Relaxed structures from a DFT study of the aqueous equilibrium [Al(H2O)6]³⁺ + C2F3O2⁻ ⇌ [Al(C2F3O2)(H2O)5]²⁺ + H2O; ligand, in any protonation state: trifluoroacetate

They can include metastable forms and fragments. Learned potentials proposed many of the starting structures.

A dissolved species (1 Al, 2 C, 3 F, 10 H and 7 O atoms, charge +2, singlet), relaxed in B3LYP-D4 in a continuum of water:
23
pbc="F F F"
Al -0.663 -0.397 -0.042
O 1.035 0.267 0.355
C 1.748 1.181 -0.17
C 3.082 1.414 0.597
F 3.816 0.288 0.622
F 3.819 2.375 0.033
F 2.838 1.769 1.871
O 1.504 1.859 -1.165
O 0.095 -1.871 -1.013
O -2.405 -1.143 -0.337
O -1.497 1.04 0.926
O -0.558 -1.389 1.581
O -0.743 0.589 -1.659
H 0.065 -2.777 -0.66
H 0.005 -1.926 -1.98
H -2.572 -1.777 -1.056
H -3.211 -0.611 -0.217
H -2.047 1.701 0.472
H -1.883 0.888 1.806
H 0.295 -1.573 2.009
H -1.15 -2.142 1.751
H -1.571 0.982 -1.983
H -0.004 1.253 -1.74

A dissolved species (1 Al, 2 C, 3 F, 10 H and 7 O atoms, charge +2, singlet), relaxed in B3LYP-D4 in a continuum of water:
23
pbc="F F F"
Al -0.193 -0.308 0.684
O 0.623 0.177 -0.924
C 0.395 1.11 -1.759
C 1.291 1.008 -3.028
F 1.069 2.014 -3.879
F 2.593 1.027 -2.692
F 1.053 -0.146 -3.677
O -0.417 2.027 -1.673
O 1.189 0.557 1.698
O 0.834 -1.909 0.622
O -1.2 1.296 0.727
O -1.601 -1.215 -0.262
O -0.97 -0.915 2.329
H 1.843 0.036 2.194
H 0.994 1.358 2.215
H 0.953 -2.47 1.408
H 1.628 -1.988 0.067
H -1.159 1.799 -0.133
H -2.103 1.33 1.084
H -2.514 -0.88 -0.249
H -1.642 -2.187 -0.289
H -0.781 -0.472 3.173
H -1.883 -1.249 2.365

A dissolved species (1 Al, 2 C, 3 F, 10 H and 7 O atoms, charge +2, singlet), relaxed in B3LYP-D4 in a continuum of water:
23
pbc="F F F"
Al -0.3 -0.713 -0.062
O 0.739 0.835 -0.176
C 0.521 2.044 0.157
C 1.751 2.965 -0.095
F 2.789 2.582 0.671
F 1.481 4.243 0.186
F 2.143 2.895 -1.378
O -0.502 2.531 0.63
O -1.845 0.28 0.412
O -0.8 -0.552 -1.909
O 0.157 -0.943 1.793
O -1.268 -2.367 0.009
O 1.246 -1.681 -0.565
H -1.636 1.224 0.652
H -2.51 -0.073 1.026
H -1.716 -0.341 -2.158
H -0.445 -1.165 -2.575
H -0.514 -0.859 2.492
H 0.785 -1.633 2.066
H -1.519 -2.772 0.858
H -1.972 -2.565 -0.634
H 2.118 -1.29 -0.737
H 1.297 -2.645 -0.663

A dissolved species (1 Al, 2 C, 3 F, 10 H and 7 O atoms, charge +2, singlet), relaxed in B3LYP-D4 in a continuum of water:
23
pbc="F F F"
Al -0.7 0.337 0.018
O 0.761 -0.801 -0.221
C 2.018 -0.626 -0.117
C 2.825 -1.94 -0.336
F 2.411 -2.9 0.509
F 4.134 -1.758 -0.146
F 2.646 -2.395 -1.59
O 2.625 0.416 0.116
O -0.87 0.579 -1.879
O -2.275 1.403 0.251
O -1.794 -1.204 -0.073
O 0.425 1.865 0.081
O -0.597 0.148 1.929
H -0.664 1.438 -2.287
H -1.614 0.189 -2.37
H -2.584 2.01 -0.444
H -2.506 1.792 1.112
H -2.764 -1.205 -0.043
H -1.473 -2.105 -0.242
H 0.22 2.627 0.649
H 1.387 1.628 0.179
H -0.371 0.903 2.5
H -1.241 -0.402 2.407

A dissolved species with 12 outer waters (1 Al, 2 C, 3 F, 34 H and 19 O atoms, charge +2, singlet), relaxed in B3LYP-D4 in a continuum of water:
59
pbc="F F F"
Al 0.203 0.66 -0.455
O 0.419 0.971 -2.334
C 0.124 1.929 -3.106
C 0.613 1.69 -4.566
F 0.335 2.723 -5.368
F 1.944 1.488 -4.597
F 0.027 0.594 -5.087
O -0.481 2.971 -2.848
O 1.698 1.807 -0.071
O 1.383 -0.78 -0.712
O -0.987 2.137 -0.366
O -1.278 -0.48 -0.808
O 0.006 0.296 1.424
H 2.452 1.346 0.404
H 1.506 2.62 0.466
H 1.848 -1.301 -0.002
H 1.558 -1.189 -1.6
H -0.954 2.709 -1.171
H -1.198 2.701 0.433
H -2.175 -0.184 -0.487
H -1.202 -1.463 -0.62
H 0.61 0.755 2.077
H -0.035 -0.668 1.703
O 1.157 3.819 1.653
H 0.182 3.938 1.735
H 1.552 4.704 1.665
O -2.188 1.262 3.006
H -1.556 0.811 2.41
H -3.058 0.91 2.762
O -1.102 -3.052 -0.24
H -1.97 -3.519 -0.301
H -0.471 -3.531 -0.838
O 0.656 -4.252 -1.928
H 1.351 -4.758 -1.479
H 1.126 -3.51 -2.369
O -3.533 -4.314 -0.426
H -3.849 -4.689 0.412
H -4.244 -3.716 -0.708
O 1.818 -1.973 -3.058
H 1.321 -1.571 -3.789
H 2.743 -1.988 -3.354
O -3.679 0.332 0.044
H -4.006 -0.206 0.783
H -3.564 1.219 0.421
O 3.539 0.595 1.449
H 3.059 0.908 2.245
H 3.326 -0.361 1.413
O -0.024 -2.265 2.073
H -0.486 -2.571 2.867
H -0.48 -2.678 1.29
O 1.581 1.591 3.151
H 1.488 2.511 2.805
H 1.324 1.618 4.085
O -1.558 3.579 1.776
H -2.275 4.224 1.684
H -1.904 2.838 2.341
O 2.563 -2.056 1.28
H 1.724 -2.295 1.74
H 3.024 -2.888 1.092
